Relaxed structures from a DFT study of the aqueous equilibrium [MoO(O2)2(H2O)2] ⇌ [MoO(O2)2(OH)(H2O)]⁻ + H⁺; ligand, in any protonation state: peroxide

They can include metastable forms and fragments. Learned potentials proposed many of the starting structures.

A dissolved species (4 H, 1 Mo and 7 O atoms, singlet), relaxed in B3LYP-D4 in a continuum of water:
12
pbc="F F F"
Mo 0.184 0.401 0.796
O -0.451 -0.892 2.076
O -1.482 -0.555 1.119
O 1.996 -0.07 1.256
O 1.941 0.602 -0.024
O -0.075 1.883 1.536
O -0.639 1.162 -1.059
O 0.357 -1.497 -0.634
H -1.396 1.769 -0.97
H -0.88 0.505 -1.737
H 0.917 -1.404 -1.422
H -0.472 -1.903 -0.936

A dissolved species (2 H, 1 Mo and 6 O atoms, singlet), relaxed in B3LYP-D4 in a continuum of water:
9
pbc="F F F"
Mo -0.062 -0.349 -0.467
O -1.368 1.002 -0.885
O -1.621 -0.229 -1.6
O -0.403 -2.241 -0.28
O 0.265 -1.686 0.878
O 1.288 -0.162 -1.431
O 0.365 0.975 1.139
H 1.125 0.762 1.712
H 0.411 1.927 0.934

A dissolved species (4 H, 1 Mo and 7 O atoms, singlet), relaxed in B3LYP-D4 in a continuum of water:
12
pbc="F F F"
Mo 0.732 -0.116 0.53
O -0.34 1.194 1.493
O -0.003 0.044 2.304
O 0.952 -1.683 -0.608
O 0.918 -2.016 0.799
O 0.44 1.014 -1.295
O 2.291 0.487 0.671
O -1.501 -0.707 -0.045
H -2.17 -0.004 -0.03
H -0.466 1.049 -1.653
H -1.632 -1.19 -0.876
H 0.779 1.928 -1.289

A dissolved species (6 H, 1 Mo and 8 O atoms, singlet), relaxed in B3LYP-D4 in a continuum of water:
15
pbc="F F F"
Mo 0.486 -0.585 0.434
O -0.892 -1.962 0.578
O 0.06 -2.273 -0.43
O 0.797 1.369 0.42
O 1.192 2.039 -0.77
O 1.513 -1.052 1.683
O -0.956 0.266 1.899
O -1.152 0.16 -1.148
O 1.728 -0.445 -1.053
H -1.847 -0.126 1.923
H -1.078 1.224 1.775
H -2.072 0.085 -0.848
H -1.039 1.086 -1.417
H 1.63 -1.087 -1.775
H 1.63 1.301 -1.27

A dissolved species (6 H, 1 Mo and 8 O atoms, singlet), relaxed in B3LYP-D4 in a continuum of water:
15
pbc="F F F"
Mo 0.938 -0.498 0.458
O -0.46 -0.946 1.786
O -1.555 -1.779 1.396
O 1.642 1.727 -1.364
O 1.668 0.307 -1.196
O -0.23 1.506 0.472
O 1.968 0.173 1.64
O 1.541 -2.046 0.074
O -0.828 -0.929 -0.986
H -2.305 -1.35 1.849
H 1.398 1.812 -2.305
H 0.158 2.05 -0.247
H -1.182 1.446 0.289
H -1.54 -1.315 -0.432
H -1.213 -0.158 -1.433

A dissolved species (4 H, 1 Mo and 7 O atoms, singlet), relaxed in B3LYP-D4 in a continuum of water:
12
pbc="F F F"
Mo -0.3 -0.041 0.472
O -2.031 -0.651 -0.249
O -1.762 -1.632 -1.259
O -0.293 1.185 1.936
O -1.625 0.76 1.649
O 0.051 0.627 -1.263
O 1.878 0.541 0.749
O 0.251 -1.551 0.966
H 2.501 -0.061 0.304
H 2.104 1.435 0.436
H 0.926 0.483 -1.667
H -1.7 -1.097 -2.075

A dissolved species (2 H, 1 Mo and 6 O atoms, singlet), relaxed in B3LYP-D4 in a continuum of water:
9
pbc="F F F"
Mo -0.045 0.176 -0.46
O -0.846 0.769 -2.088
O -1.14 1.68 -0.993
O -0.414 0.879 1.301
O 0.354 -0.224 1.813
O 1.591 0.453 -0.687
O -0.658 -1.589 -0.549
H -0.036 -2.334 -0.443
H 1.195 0.189 2.108

A dissolved species (4 H, 1 Mo and 7 O atoms, singlet), relaxed in B3LYP-D4 in a continuum of water:
12
pbc="F F F"
Mo -0.943 1.023 -0.487
O 0.816 1.716 0.013
O 1.242 0.754 -0.995
O 1.417 -1.243 0.755
O 0.153 -0.774 1.252
O -1.413 -0.62 -1.308
O -1.894 1.21 0.913
O -1.535 2.139 -1.618
H 1.6 -0.007 -0.452
H 2.002 -1.149 1.533
H -0.368 -1.597 1.327
H -1.077 -1.452 -0.933

A dissolved species with 12 outer waters (28 H, 1 Mo and 19 O atoms, singlet), relaxed in B3LYP-D4 in a continuum of water:
48
pbc="F F F"
Mo 0.428 0.898 -2.603
O 1.904 1.659 -1.517
O 1.116 2.661 -2.199
O -1.2 1.711 -3.247
O -1.382 0.294 -3.009
O -0.6 1.023 -0.562
O 1.252 0.507 -4.014
O 0.878 -1.023 -1.818
H -0.048 1.244 0.217
H -1.222 0.282 -0.325
H 1.754 -1.395 -2.194
H 0.928 -1.167 -0.824
O 1.321 2.047 1.19
H 1.728 2.006 0.301
H 1.719 1.308 1.705
O -2.33 -0.968 -0.092
H -2.058 -1.421 0.74
H -2.121 -1.606 -0.817
O 1.147 -1.762 0.7
H 1.715 -2.544 0.622
H 1.581 -1.187 1.384
O -1.035 2.332 2.756
H -0.281 2.376 2.135
H -1.839 2.459 2.198
O -1.19 -2.11 2.114
H -1.384 -3.02 2.387
H -0.329 -2.147 1.63
O 4.273 0.664 -2.645
H 3.507 1.14 -2.255
H 4.996 0.789 -2.012
O 2.005 -0.141 2.683
H 2.759 -0.304 3.269
H 1.186 -0.139 3.253
O -1.468 -2.618 -2.132
H -0.593 -2.18 -2.151
H -1.287 -3.527 -1.848
O 3.142 -1.813 -2.763
H 3.595 -2.432 -2.17
H 3.659 -0.966 -2.71
O -0.402 -0.095 3.894
H -0.733 0.748 3.495
H -0.791 -0.812 3.346
O -3.252 2.818 1.19
H -3.728 2.061 0.765
H -3.934 3.313 1.667
O -4.457 0.707 -0.075
H -5.187 0.31 0.423
H -3.744 0.02 -0.085

A dissolved species with 12 outer waters (28 H, 1 Mo and 19 O atoms, singlet), relaxed in B3LYP-D4 in a continuum of water:
48
pbc="F F F"
Mo -1.192 2.271 -0.247
O 0.482 3.024 0.414
O -0.62 3.958 0.51
O -3.029 2.728 0.134
O -2.887 1.313 -0.145
O -1.232 1.592 1.956
O -1.059 2.55 -1.914
O -0.232 0.428 -0.448
H -0.391 1.388 2.429
H -1.878 0.877 2.198
H 0.507 0.367 -1.129
H 0.046 -0.132 0.355
O -1.455 0.031 -3.415
H -1.374 0.91 -3
H -0.54 -0.289 -3.458
O -2.805 -1.576 -1.577
H -2.305 -1.014 -2.216
H -3.061 -2.362 -2.08
O 0.463 -1.11 1.486
H 1.164 -1.745 1.196
H 0.802 -0.559 2.229
O 1.097 0.865 3.22
H 1.844 1.362 2.789
H 1.228 0.928 4.177
O -1.945 -2.31 0.936
H -1.098 -1.857 1.156
H -2.191 -1.992 0.034
O 1.463 2.721 -3.248
H 0.55 2.829 -2.918
H 1.388 2.763 -4.214
O -0.325 -4.49 0.219
H -0.987 -3.796 0.451
H -0.541 -4.747 -0.69
O 2.903 2.174 1.71
H 3.138 1.449 1.079
H 2.197 2.673 1.259
O 3.513 0.073 0.028
H 3.212 -0.728 0.484
H 2.935 0.137 -0.767
O -3.02 -0.347 2.598
H -2.752 -1.116 2.039
H -2.922 -0.657 3.512
O 2.035 -3.085 0.486
H 1.235 -3.643 0.318
H 2.382 -2.871 -0.393
O 1.77 0.293 -2.126
H 1.74 1.146 -2.637
H 1.745 -0.422 -2.781

A dissolved species (1 H, 1 Mo and 6 O atoms, charge -1, singlet), relaxed in B3LYP-D4 in a continuum of water:
8
pbc="F F F"
Mo -0.092 0.131 0.267
O 0.383 -0.706 1.958
O 1.562 -0.33 1.193
O -1.382 -0.575 -1.005
O -1.778 -0.846 0.368
O -0.479 1.738 0.594
O 1.122 0.234 -1.264
H 0.664 0.354 -2.112

A dissolved species (3 H, 1 Mo and 7 O atoms, charge -1, singlet), relaxed in B3LYP-D4 in a continuum of water:
11
pbc="F F F"
Mo -0.391 -0.06 0.777
O 1.025 -1.328 1.219
O 1.541 0.024 1.066
O -1.949 -0.248 -0.4
O -1.509 -1.526 0.137
O -0.273 1.739 -0.003
O 0.616 -0.63 -1.498
O -1.048 0.278 2.295
H 0.527 2.222 0.257
H 1.437 -0.134 -1.64
H 0.025 -0.338 -2.21

A dissolved species (3 H, 1 Mo and 7 O atoms, charge -1, singlet), relaxed in B3LYP-D4 in a continuum of water:
11
pbc="F F F"
Mo -0.307 0.086 0.855
O 1.19 -1.115 1.218
O 1.641 0.253 1.013
O -1.916 -0.263 -0.21
O -1.348 -1.483 0.341
O -0.326 1.915 0.13
O 0.548 -0.269 -1.481
O -0.887 0.457 2.394
H -0.071 1.961 -0.804
H 0.022 -0.921 -1.972
H 1.452 -0.622 -1.484

A dissolved species (1 H, 1 Mo and 6 O atoms, charge -1, singlet), relaxed in B3LYP-D4 in a continuum of water:
8
pbc="F F F"
Mo -0.287 -0.027 0.611
O 0.566 -1.78 1.022
O -0.106 -1.152 2.158
O 0.463 -0.473 -1.148
O 0.043 0.634 -1.976
O -1.977 0.133 0.331
O 0.452 1.473 1.015
H 0.846 1.19 -2.012

A dissolved species with 12 outer waters (27 H, 1 Mo and 19 O atoms, charge -1, singlet), relaxed in B3LYP-D4 in a continuum of water:
47
pbc="F F F"
Mo -0.413 -0.966 -0.251
O 1.162 -1.791 0.549
O 1.104 -0.386 0.902
O -1.418 -1.411 -1.901
O -0.624 -2.518 -1.41
O -0.739 0.939 -0.598
O 1.221 -0.537 -1.968
O -1.585 -1.275 0.915
H -1.423 1.146 -1.292
H 1.516 0.395 -1.989
H 2.039 -1.097 -1.958
O -3.473 -0.631 3.705
H -4.035 -0.488 4.481
H -2.835 0.13 3.706
O -2.503 1.577 -2.55
H -2.429 2.519 -2.765
H -2.062 1.103 -3.295
O 1.441 2.25 -1.559
H 1.215 2.926 -2.214
H 0.585 1.93 -1.181
O -1.164 -0.095 -4.295
H -0.265 0.221 -4.473
H -1.072 -0.676 -3.506
O 0.581 -0.494 3.584
H 1.409 -0.358 4.069
H 0.816 -0.432 2.626
O 3.249 1.267 0.32
H 2.8 1.786 -0.379
H 2.558 0.614 0.569
O -1.22 2.705 1.397
H -1.016 2.052 0.68
H -0.431 3.265 1.454
O 5.166 -0.368 -0.698
H 5.729 0.136 -1.305
H 4.506 0.287 -0.349
O -1.362 -2.476 4.131
H -2.16 -1.917 4.004
H -0.622 -1.857 3.959
O -1.548 1.293 3.742
H -1.45 1.81 2.907
H -0.758 0.707 3.758
O 3.449 -2.079 -1.949
H 4.136 -1.49 -1.542
H 3.769 -2.259 -2.846
O -4.132 -1.806 -1.376
H -4.532 -1.97 -2.243
H -3.176 -1.682 -1.567

A dissolved species with 12 outer waters (27 H, 1 Mo and 19 O atoms, charge -1, singlet), relaxed in B3LYP-D4 in a continuum of water:
47
pbc="F F F"
Mo -0.689 -0.247 1.149
O 0.325 -1.897 1.306
O 1.171 -0.742 1.529
O -2.209 0.221 -0.013
O -2.105 -1.214 0.205
O -0.115 1.599 0.931
O 0.358 -0.403 -1.041
O -1.363 -0.143 2.71
H 0.842 1.804 1.079
H 1.31 -0.127 -0.938
H -0.003 0.25 -1.693
O 2.888 0.532 -0.934
H 2.855 1.155 -0.177
H 2.759 1.073 -1.747
O 0.389 -4.858 -0.461
H 0.427 -4.146 -1.141
H 0.078 -5.638 -0.941
O 2.203 1.697 -3.356
H 1.224 1.617 -3.289
H 2.368 2.636 -3.527
O -0.514 1.451 -2.874
H -1.366 0.993 -3.068
H -0.755 2.175 -2.242
O -2.362 -2.56 -2.269
H -1.42 -2.737 -2.482
H -2.308 -2.187 -1.364
O 0.415 -2.794 -2.314
H 0.462 -1.91 -1.864
H 1.044 -2.756 -3.049
O -1.142 3.251 -0.922
H -0.615 4.064 -0.918
H -0.762 2.687 -0.197
O -2.944 0.136 -2.8
H -2.844 0.326 -1.845
H -2.77 -0.832 -2.835
O -0.148 1.617 4.602
H -0.673 1.062 3.991
H -0.297 2.524 4.295
O 2.544 2.11 1.369
H 2.585 1.674 2.26
H 2.82 3.029 1.503
O 2.308 0.655 3.667
H 1.5 1.049 4.072
H 1.948 -0.063 3.108
O -2.497 -2.415 4.034
H -2.807 -2.088 4.892
H -2.115 -1.629 3.599

A dissolved species with 12 outer waters (25 H, 1 Mo and 18 O atoms, charge -1, singlet), relaxed in B3LYP-D4 in a continuum of water:
44
pbc="F F F"
Mo -1.351 0.224 -0.436
O -1.822 -0.245 1.391
O -0.434 0.164 1.28
O -1.933 -0.559 -2.165
O -2.893 -0.779 -1.097
O -1.897 1.811 -0.57
O 0.463 0.436 -1.181
H 0.479 0.716 -2.14
O 1.674 2.668 -0.163
H 1.256 1.817 -0.448
H 2.573 2.428 0.107
O -1.004 -3.284 2.238
H -0.872 -2.929 1.326
H -0.654 -4.187 2.208
O -0.513 -2.162 -0.23
H -0.731 -2.685 -1.037
H 0.468 -2.1 -0.217
O -1.321 -3.195 -2.662
H -0.591 -3.324 -3.286
H -1.547 -2.24 -2.726
O 0.536 1.434 -3.69
H -0.42 1.528 -3.908
H 0.837 2.332 -3.418
O -1.085 0.436 4.615
H -0.488 -0.315 4.355
H -0.915 0.58 5.558
O 2.133 -1.373 -0.203
H 1.654 -0.632 -0.665
H 2.823 -1.677 -0.812
O 0.509 -1.647 3.908
H 1.261 -1.319 3.362
H -0.008 -2.238 3.311
O -2.241 1.453 -4.035
H -2.303 0.716 -3.385
H -2.552 1.078 -4.872
O 1.439 3.846 -2.644
H 1.61 3.496 -1.734
H 2.307 4.117 -2.978
O 2.619 -0.651 2.4
H 2.514 -0.92 1.455
H 3.479 -1.008 2.668
O -1.035 2.763 3.11
H -1.023 1.941 3.656
H -1.003 3.484 3.754

A dissolved species with 12 outer waters (25 H, 1 Mo and 18 O atoms, charge -1, singlet), relaxed in B3LYP-D4 in a continuum of water:
44
pbc="F F F"
Mo -0.761 0.438 0.634
O -0.234 0.244 2.503
O 0.916 0.565 1.674
O -2.116 -0.503 -0.418
O -2.452 -0.461 0.992
O -1.288 2.054 0.58
O 0.394 0.418 -0.927
H 0.039 0.058 -1.775
O -0.561 -0.638 -3.28
H -0.105 -0.314 -4.071
H -1.429 -0.158 -3.25
O 2.481 -1.808 1.674
H 2.21 -0.87 1.73
H 2.834 -1.914 0.762
O 3.128 -2.027 -1.051
H 3.217 -1.047 -1.183
H 3.941 -2.419 -1.402
O -2.863 0.758 -2.8
H -2.474 1.649 -2.64
H -2.886 0.363 -1.905
O -1.647 3.17 -2.07
H -0.77 3.224 -2.481
H -1.47 2.879 -1.155
O 0.522 -2.792 -1.766
H 1.467 -2.546 -1.645
H 0.15 -2.107 -2.36
O -0.311 4.645 1.208
H -0.75 3.814 0.938
H -0.094 5.089 0.374
O -0.097 -1.919 0.729
H 0.029 -2.27 -0.193
H 0.795 -2.01 1.144
O -2.627 -1.364 4.2
H -3.498 -1.653 4.506
H -2.338 -2.067 3.57
O 1.846 3.151 2.294
H 1.525 2.251 2.077
H 1.154 3.742 1.928
O -1.784 -3.292 2.398
H -1.238 -3.978 2.81
H -1.181 -2.829 1.765
O 3.043 0.679 -1.119
H 3.23 1.137 -1.951
H 2.051 0.659 -1.046
